Relaxed structures: Fm-3m InTe(111) on R-3m SrSn2As2(0001)

1 cell of InTe(111) on 1 of SrSn2As2(0001), with [1-10] along [1-210]; the film is strained by −3.5% and −3.5% in the plane and +4.0% along its normal. The learned potential PET-MAD placed the film on the substrate, for up to three pairs of terminations. DFT then relaxed up to 6 Å on each side of the interface, with the rest of the substrate held and the rest of the film rigid, and the same atoms of each slab alone.

The interface (4 As, 4 In, 4 Sn, 2 Sr and 4 Te atoms), relaxed in r2SCAN+rVV10:
18
Lattice="4.2298 0 0 -2.1149 3.6631 0 0 0 44.8" pbc="T T F"
Sn -0.001 2.445 7.189
As 0 0.004 8.576
Sr 2.114 1.225 10.506
As 0 2.442 12.479
Sn 0 0 13.835
Sn 2.115 1.221 16.074
As 0 2.442 17.43
Sr -2.104 3.655 19.404
As 2.141 1.203 21.346
Sn 0.034 2.419 22.729
In 4.172 0.03 24.857
Te 2.052 1.253 26.681
In -0.051 2.466 28.618
Te 4.181 0.023 30.5
In 2.066 1.244 32.361
Te -0.05 2.466 34.084
In 4.186 0.012 36.196
Te 2.068 1.235 37.659

The strained slab of Fm-3m InTe(111) alone (4 In and 4 Te atoms), relaxed in r2SCAN+rVV10:
8
Lattice="4.2298 0 0 -2.1149 3.6631 0 0 0 26.88" pbc="T T F"
In -2.087 3.632 7.047
Te 2.106 1.214 9.008
In 0.003 2.426 10.877
Te 2.104 3.657 12.742
In 2.104 1.214 14.603
Te -0.012 2.437 16.326
In 2.109 3.646 18.438
Te 2.106 1.206 19.901

The interface (4 As, 4 In, 4 Sn, 2 Sr and 4 Te atoms), relaxed in r2SCAN+rVV10:
18
Lattice="4.2298 0 0 -2.1149 3.6631 0 0 0 44.8" pbc="T T F"
Sn -0.001 2.445 6.879
As 0 0.004 8.266
Sr 2.114 1.225 10.196
As 0 2.442 12.169
Sn 0 0 13.525
Sn 2.115 1.221 15.763
As 0 2.442 17.119
Sr -2.109 3.659 19.115
As 2.113 1.222 21.027
Sn -0.001 2.442 22.421
Te 4.213 0.011 25.029
In 2.106 1.228 26.569
Te 0.009 2.444 28.545
In -2.092 3.659 30.351
Te 2.138 1.217 32.212
In 0.024 2.436 34.101
Te -2.091 3.657 35.942
In 2.145 1.217 37.979

The strained slab of Fm-3m InTe(111) alone (4 In and 4 Te atoms), relaxed in r2SCAN+rVV10:
8
Lattice="4.2298 0 0 -2.1149 3.6631 0 0 0 26.88" pbc="T T F"
Te 4.195 0.029 6.973
In 2.088 1.245 8.449
Te 0 2.451 10.524
In 0.005 0.006 12.275
Te 2.12 1.228 14.136
In 0.007 2.446 16.024
Te 0.006 0.004 17.866
In 2.127 1.228 19.903
